Relaxed structures from a DFT study of these cases:
- a 2-atom Al cluster on monolayer MoS2
- a single Al adatom on monolayer MoS2
- a 3-atom Al cluster on monolayer MoS2
- a 4-atom Al cluster on monolayer MoS2
- a 5-atom Al cluster on monolayer MoS2
- a 6-atom Al cluster on monolayer MoS2

They can include metastable forms and reference structures, such as a clean host or a free molecule. Learned potentials proposed many of the starting structures, and made any amorphous part.

A slab (Al5Mo16S32, net moment 1 μB), relaxed in rev-vdW-DF2:
53
Lattice="12.6803 0 0 6.3402 10.9815 0 0 0 21.5842" pbc="T T F"
S 1.59 0.916 1.995
S 4.751 0.915 1.995
S 7.904 0.92 1.964
S 11.117 0.923 1.961
S 3.17 3.655 2
S 6.332 3.66 1.985
S 9.511 3.671 1.969
S 12.688 3.659 1.987
S 4.755 6.398 1.98
S 7.928 6.406 1.989
S 11.093 6.405 1.988
S 14.265 6.398 1.98
S 9.509 9.149 1.988
S 15.85 9.135 1.969
S 6.346 9.153 1.976
S 12.674 9.154 1.975
Mo 9.513 0.015 3.497
Mo 7.937 2.753 3.538
Mo 11.084 2.752 3.541
Mo 4.768 8.229 3.535
Mo 14.251 8.23 3.534
Mo 1.583 2.743 3.567
Mo 4.758 2.742 3.565
Mo 6.34 5.491 3.553
Mo 9.51 5.487 3.558
Mo 12.68 5.492 3.553
Mo 15.851 5.495 3.558
Mo 7.927 8.236 3.554
Mo 11.094 8.236 3.552
Mo 6.342 10.978 3.555
Mo 9.51 10.972 3.564
Mo 12.677 10.976 3.556
S 1.581 0.91 5.136
S 4.758 0.91 5.136
S 7.953 0.913 5.12
S 11.07 0.913 5.123
S 3.171 3.666 5.133
S 6.353 3.659 5.125
S 9.51 3.651 5.132
S 12.668 3.659 5.127
S 4.758 6.412 5.125
S 7.923 6.403 5.125
S 11.097 6.404 5.126
S 14.263 6.414 5.126
S 9.511 9.142 5.133
S 6.322 9.152 5.124
S 12.699 9.15 5.127
S 15.85 9.194 5.136
Al 14.418 9.51 7.349
Al 17.32 9.525 7.39
Al 8.165 1.311 7.558
Al 10.923 1.297 7.573
Al 15.816 10.605 9.296

A slab (Al6Mo16S32, net moment 2 μB), relaxed in r2SCAN+rVV10:
54
Lattice="12.6896 0 0 6.3448 10.9895 0 0 0 21.6" pbc="T T F"
S 4.759 0.875 1.936
S 1.56 0.924 1.956
S 7.95 0.921 1.964
S 11.102 0.927 1.985
S 3.194 3.667 2.018
S 6.327 3.67 2.013
S 9.524 3.677 1.989
S 12.687 3.678 1.992
S 4.757 6.419 2.026
S 7.913 6.411 2.008
S 11.106 6.413 2.002
S 14.293 6.407 2.006
S 6.339 9.15 1.998
S 9.508 9.148 2.004
S 12.709 9.142 2.006
S 15.87 9.15 1.998
Mo 3.144 0.039 3.498
Mo 6.358 0.022 3.504
Mo 9.521 0.001 3.539
Mo 12.684 0.003 3.54
Mo 4.764 2.646 3.535
Mo 7.95 2.742 3.535
Mo 14.255 2.735 3.537
Mo 11.103 2.757 3.55
Mo 6.336 5.517 3.578
Mo 9.511 5.499 3.558
Mo 12.694 5.501 3.559
Mo 15.86 5.519 3.579
Mo 7.909 8.237 3.566
Mo 11.109 8.236 3.551
Mo 14.302 8.227 3.57
Mo 17.447 8.258 3.573
S 1.564 0.93 5.129
S 7.947 0.931 5.12
S 11.103 0.92 5.108
S 3.169 3.619 5.108
S 6.353 3.619 5.105
S 9.517 3.664 5.107
S 12.69 3.663 5.109
S 4.756 6.429 5.131
S 7.931 6.413 5.13
S 11.101 6.407 5.111
S 14.273 6.405 5.142
S 6.345 9.18 5.123
S 9.517 9.19 5.092
S 12.695 9.177 5.1
S 15.867 9.181 5.125
S 4.767 0.874 5.243
Al 3.42 2.387 7.237
Al 6.073 2.386 7.232
Al 9.771 10.434 7.165
Al 12.398 10.444 7.166
Al 1.276 0.913 7.583
Al 8.215 0.922 7.58

A slab (Al6Mo16S32, net moment 2 μB), relaxed in r2SCAN+rVV10:
54
Lattice="12.6896 0 0 6.3448 10.9895 0 0 0 21.6" pbc="T T F"
S 1.629 0.915 1.94
S 11.082 0.906 1.924
S 4.776 0.914 2
S 7.904 0.921 1.992
S 3.208 3.686 1.969
S 6.356 3.673 2.018
S 9.495 3.692 2.003
S 12.692 3.705 1.953
S 4.771 6.399 2.007
S 7.944 6.402 2.043
S 11.091 6.429 2.049
S 14.268 6.415 2.016
S 6.354 9.112 1.973
S 9.514 9.139 2.032
S 12.663 9.143 2.038
S 15.842 9.131 1.985
Mo 3.186 0.007 3.549
Mo 11.11 2.748 3.476
Mo 1.597 2.766 3.48
Mo 17.437 8.237 3.543
Mo 6.351 10.986 3.456
Mo 15.844 10.979 3.512
Mo 6.342 0 3.575
Mo 4.762 2.748 3.556
Mo 7.935 2.74 3.57
Mo 3.177 5.494 3.557
Mo 6.349 5.495 3.587
Mo 9.527 5.491 3.61
Mo 12.687 5.498 3.578
Mo 7.92 8.239 3.589
Mo 11.086 8.248 3.616
Mo 14.271 8.238 3.575
S 1.559 0.945 5.042
S 11.124 0.908 5.025
S 4.756 0.926 5.124
S 7.952 0.904 5.117
S 9.571 3.611 5.146
S 12.688 3.616 5.085
S 3.155 3.652 5.09
S 6.348 3.652 5.132
S 4.749 6.418 5.127
S 14.284 6.403 5.128
S 6.333 9.221 5.099
S 15.866 9.174 5.105
S 7.927 6.405 5.16
S 11.117 6.399 5.172
S 9.467 9.206 5.181
S 12.698 9.166 5.151
Al 11.061 0.847 7.397
Al 1.222 1.123 7.397
Al 12.399 3.309 7.481
Al 6.247 9.653 7.533
Al 9.714 3.336 7.697
Al 8.834 9.728 7.666

A slab (Al6Mo16S32), relaxed in r2SCAN+rVV10:
54
Lattice="12.6896 0 0 6.3448 10.9895 0 0 0 21.6" pbc="T T F"
S 7.933 6.429 1.882
S 1.58 0.927 2.04
S 4.758 0.928 2.031
S 7.932 0.88 2.007
S 11.104 0.907 2.03
S 6.327 3.625 1.974
S 9.529 3.608 1.966
S 3.155 3.654 2.041
S 12.699 3.653 2.036
S 4.715 6.42 1.976
S 11.152 6.424 1.973
S 14.281 6.405 2.033
S 6.307 9.191 1.981
S 9.557 9.204 1.954
S 12.705 9.164 2.015
S 15.833 9.165 2.015
Mo 9.518 5.493 3.429
Mo 7.927 2.723 3.534
Mo 6.354 5.503 3.456
Mo 17.423 8.241 3.544
Mo 7.96 8.274 3.456
Mo 11.101 8.255 3.546
Mo 12.687 0.002 3.591
Mo 11.105 2.739 3.581
Mo 14.27 2.745 3.611
Mo 4.754 2.762 3.586
Mo 3.175 5.483 3.587
Mo 12.69 5.491 3.582
Mo 14.27 8.24 3.587
Mo 9.519 10.987 3.576
Mo 12.691 10.987 3.579
Mo 15.863 10.985 3.584
S 7.963 6.43 4.954
S 4.758 0.919 5.138
S 7.928 0.923 5.129
S 6.401 3.726 5.097
S 9.485 3.709 5.09
S 4.825 6.418 5.094
S 11.037 6.392 5.11
S 14.269 6.404 5.149
S 6.371 9.104 5.107
S 9.501 9.128 5.103
S 12.668 9.148 5.136
S 15.865 9.148 5.137
S 1.585 0.896 5.157
S 11.102 0.912 5.156
S 3.179 3.668 5.164
S 12.667 3.67 5.157
Al 8.222 6.784 7.249
Al 9.463 4.101 7.49
Al 6.853 4.332 7.457
Al 5.341 6.504 7.543
Al 10.943 6.341 7.59
Al 6.415 8.946 7.607

A slab (Al6Mo16S32), relaxed in r2SCAN+rVV10:
54
Lattice="12.6896 0 0 6.3448 10.9895 0 0 0 21.6" pbc="T T F"
S 1.586 0.911 2.002
S 4.762 0.917 2.002
S 7.924 0.922 1.98
S 11.109 0.916 1.997
S 3.168 3.665 2.002
S 6.343 3.667 1.996
S 9.521 3.66 1.991
S 12.687 3.66 1.997
S 4.756 6.404 1.997
S 7.926 6.408 1.991
S 11.104 6.416 1.991
S 14.274 6.402 1.98
S 6.353 9.161 1.98
S 9.521 9.157 1.997
S 12.686 9.163 1.997
S 15.861 9.158 2.019
Mo 9.503 0.019 3.539
Mo 7.932 2.748 3.547
Mo 9.517 5.495 3.546
Mo 12.689 5.496 3.547
Mo 4.782 8.246 3.538
Mo 7.931 8.242 3.547
Mo 14.267 8.22 3.539
Mo 6.36 0.008 3.552
Mo 14.271 2.747 3.557
Mo 4.76 2.752 3.556
Mo 11.103 2.753 3.554
Mo 6.35 5.492 3.554
Mo 15.848 5.503 3.552
Mo 11.099 8.239 3.554
Mo 6.345 10.973 3.552
Mo 9.52 10.986 3.557
S 1.585 0.911 5.112
S 4.764 0.917 5.111
S 7.941 0.922 5.111
S 11.089 0.897 5.112
S 3.169 3.667 5.111
S 6.349 3.661 5.11
S 9.514 3.671 5.107
S 12.689 3.668 5.11
S 4.751 6.432 5.112
S 7.939 6.41 5.107
S 11.099 6.404 5.107
S 14.266 6.416 5.111
S 6.345 9.147 5.111
S 9.513 9.155 5.11
S 12.712 9.154 5.112
S 15.862 9.158 5.294
Al 16.56 7.6 7.24
Al 14.165 9.331 7.24
Al 16.864 10.54 7.241
Al 14.943 7.853 9.195
Al 17.451 9.012 9.195
Al 15.192 10.607 9.194

A slab (Al6Mo16S32), relaxed in PBEsol:
54
Lattice="12.5632 0 0 6.2816 10.8801 0 0 0 21.3849" pbc="T T F"
S 7.847 6.36 1.842
S 6.261 3.59 1.945
S 9.433 3.569 1.926
S 4.669 6.352 1.944
S 11.043 6.362 1.927
S 6.245 9.098 1.937
S 9.46 9.115 1.913
S 1.57 0.92 1.999
S 4.71 0.92 2.001
S 7.851 0.874 1.973
S 10.991 0.898 1.983
S 3.126 3.619 2.009
S 12.578 3.615 1.993
S 14.146 6.344 1.994
S 12.582 9.077 1.976
S 15.675 9.076 1.975
Mo 9.421 5.44 3.391
Mo 6.295 5.451 3.433
Mo 7.88 8.18 3.416
Mo 12.561 0.004 3.544
Mo 7.849 2.702 3.504
Mo 10.994 2.71 3.538
Mo 12.566 5.439 3.538
Mo 10.986 8.173 3.502
Mo 17.253 8.16 3.506
Mo 9.42 10.874 3.545
Mo 12.564 10.877 3.549
Mo 15.707 10.878 3.549
Mo 4.705 2.735 3.561
Mo 14.127 2.717 3.577
Mo 3.145 5.43 3.559
Mo 14.129 8.158 3.552
S 7.89 6.357 4.938
S 1.563 0.88 5.124
S 4.707 0.905 5.11
S 7.852 0.917 5.098
S 10.996 0.905 5.119
S 3.143 3.631 5.137
S 12.534 3.638 5.119
S 6.34 3.689 5.07
S 9.398 3.679 5.057
S 10.924 6.328 5.061
S 14.12 6.343 5.117
S 4.781 6.364 5.066
S 6.313 9.013 5.065
S 9.399 9.02 5.073
S 12.537 9.052 5.103
S 15.711 9.058 5.104
Al 8.308 6.884 7.192
Al 9.521 4.063 7.448
Al 6.931 4.407 7.387
Al 10.98 6.328 7.523
Al 5.4 6.577 7.502
Al 6.444 9.031 7.536

A slab (Al6Mo16S32), relaxed in rev-vdW-DF2:
54
Lattice="12.6803 0 0 6.3402 10.9815 0 0 0 21.5842" pbc="T T F"
S 7.923 6.425 1.875
S 9.545 9.194 1.944
S 1.581 0.922 2.02
S 4.752 0.925 2.017
S 7.924 0.884 1.99
S 11.098 0.91 2.009
S 6.323 3.627 1.964
S 9.523 3.606 1.953
S 3.156 3.654 2.02
S 12.687 3.655 2.017
S 4.717 6.412 1.965
S 11.146 6.421 1.959
S 14.27 6.399 2.016
S 6.309 9.181 1.967
S 12.694 9.157 1.999
S 15.825 9.157 1.997
Mo 9.509 5.492 3.433
Mo 7.922 2.723 3.534
Mo 6.351 5.501 3.467
Mo 11.089 8.249 3.543
Mo 17.414 8.234 3.541
Mo 7.954 8.26 3.465
Mo 12.677 0.004 3.582
Mo 11.098 2.737 3.576
Mo 14.26 2.744 3.598
Mo 4.747 2.759 3.581
Mo 3.174 5.478 3.584
Mo 12.682 5.487 3.579
Mo 14.26 8.234 3.58
Mo 9.509 10.977 3.576
Mo 12.681 10.979 3.576
Mo 15.852 10.98 3.575
S 7.958 6.415 4.987
S 4.754 0.917 5.147
S 7.924 0.921 5.138
S 6.391 3.715 5.104
S 9.48 3.709 5.1
S 4.82 6.415 5.109
S 11.026 6.386 5.109
S 6.364 9.101 5.109
S 9.493 9.118 5.122
S 12.661 9.142 5.144
S 15.855 9.145 5.144
S 1.582 0.901 5.162
S 11.092 0.911 5.163
S 3.173 3.663 5.172
S 12.662 3.664 5.164
S 14.262 6.403 5.156
Al 8.255 6.83 7.303
Al 9.541 4.022 7.542
Al 6.9 4.341 7.49
Al 11 6.337 7.646
Al 5.309 6.519 7.618
Al 6.376 9.021 7.658

A slab (Al6Mo16S32), relaxed in PBEsol:
54
Lattice="12.5632 0 0 6.2816 10.8801 0 0 0 21.3849" pbc="T T F"
S 7.849 0.911 1.946
S 10.997 0.909 1.949
S 4.712 6.338 1.948
S 14.131 6.34 1.945
S 6.29 9.069 1.944
S 12.557 9.07 1.948
S 1.571 0.907 1.966
S 4.711 0.908 1.966
S 3.14 3.626 1.966
S 6.283 3.626 1.963
S 9.422 3.625 1.958
S 12.563 3.63 1.963
S 7.85 6.348 1.959
S 10.995 6.347 1.958
S 9.42 9.065 1.962
S 15.703 9.069 1.969
Mo 9.419 0.016 3.503
Mo 4.716 2.723 3.525
Mo 7.854 2.717 3.517
Mo 10.993 2.721 3.515
Mo 14.129 2.722 3.524
Mo 6.282 5.439 3.517
Mo 9.422 5.44 3.516
Mo 12.565 5.443 3.519
Mo 15.7 5.452 3.512
Mo 14.121 8.149 3.5
Mo 4.727 8.155 3.497
Mo 7.848 8.16 3.518
Mo 10.992 8.16 3.516
Mo 9.423 10.875 3.524
Mo 12.576 10.878 3.512
Mo 18.837 10.87 3.513
S 1.563 0.901 5.077
S 4.72 0.902 5.077
S 7.864 0.886 5.086
S 10.981 0.887 5.083
S 3.14 3.636 5.078
S 6.288 3.628 5.079
S 9.423 3.63 5.077
S 12.558 3.63 5.079
S 7.855 6.344 5.077
S 10.988 6.346 5.077
S 4.699 6.37 5.082
S 14.146 6.37 5.086
S 6.255 9.064 5.085
S 9.421 9.061 5.079
S 12.587 9.066 5.082
S 15.706 9.064 5.219
Al 15.794 7.319 7.133
Al 14.147 9.861 7.131
Al 17.17 10.017 7.131
Al 14.394 8.184 9.091
Al 17.123 8.374 9.092
Al 15.595 10.642 9.091

A slab (Al6Mo16S32), relaxed in rev-vdW-DF2:
54
Lattice="12.6803 0 0 6.3402 10.9815 0 0 0 21.5842" pbc="T T F"
S 1.586 0.912 1.988
S 4.758 0.918 1.989
S 7.918 0.922 1.967
S 11.101 0.913 1.979
S 3.168 3.661 1.989
S 6.339 3.659 1.983
S 9.51 3.661 1.979
S 12.681 3.661 1.983
S 4.75 6.403 1.979
S 7.926 6.406 1.979
S 11.095 6.405 1.979
S 14.263 6.397 1.967
S 6.349 9.154 1.967
S 9.509 9.152 1.983
S 12.68 9.157 1.979
S 15.851 9.151 1.999
Mo 6.355 0.009 3.549
Mo 9.492 0.015 3.536
Mo 7.926 2.743 3.549
Mo 11.094 2.752 3.546
Mo 6.346 5.488 3.545
Mo 9.51 5.491 3.55
Mo 12.682 5.493 3.549
Mo 15.836 5.5 3.549
Mo 4.778 8.244 3.537
Mo 7.922 8.237 3.549
Mo 11.09 8.232 3.546
Mo 14.261 8.212 3.537
Mo 6.34 10.964 3.549
Mo 4.758 2.749 3.557
Mo 14.261 2.745 3.556
Mo 9.512 10.978 3.555
S 1.583 0.91 5.123
S 4.761 0.915 5.123
S 7.936 0.913 5.128
S 11.08 0.903 5.111
S 3.166 3.666 5.123
S 6.345 3.662 5.121
S 9.511 3.663 5.119
S 12.677 3.664 5.121
S 4.753 6.424 5.111
S 7.927 6.404 5.119
S 11.092 6.405 5.119
S 14.262 6.416 5.128
S 6.333 9.144 5.129
S 9.509 9.147 5.121
S 12.698 9.144 5.111
S 15.85 9.152 5.276
Al 16.485 7.522 7.288
Al 14.122 9.417 7.288
Al 16.945 10.516 7.289
Al 14.85 7.863 9.257
Al 17.467 8.929 9.258
Al 15.234 10.662 9.257
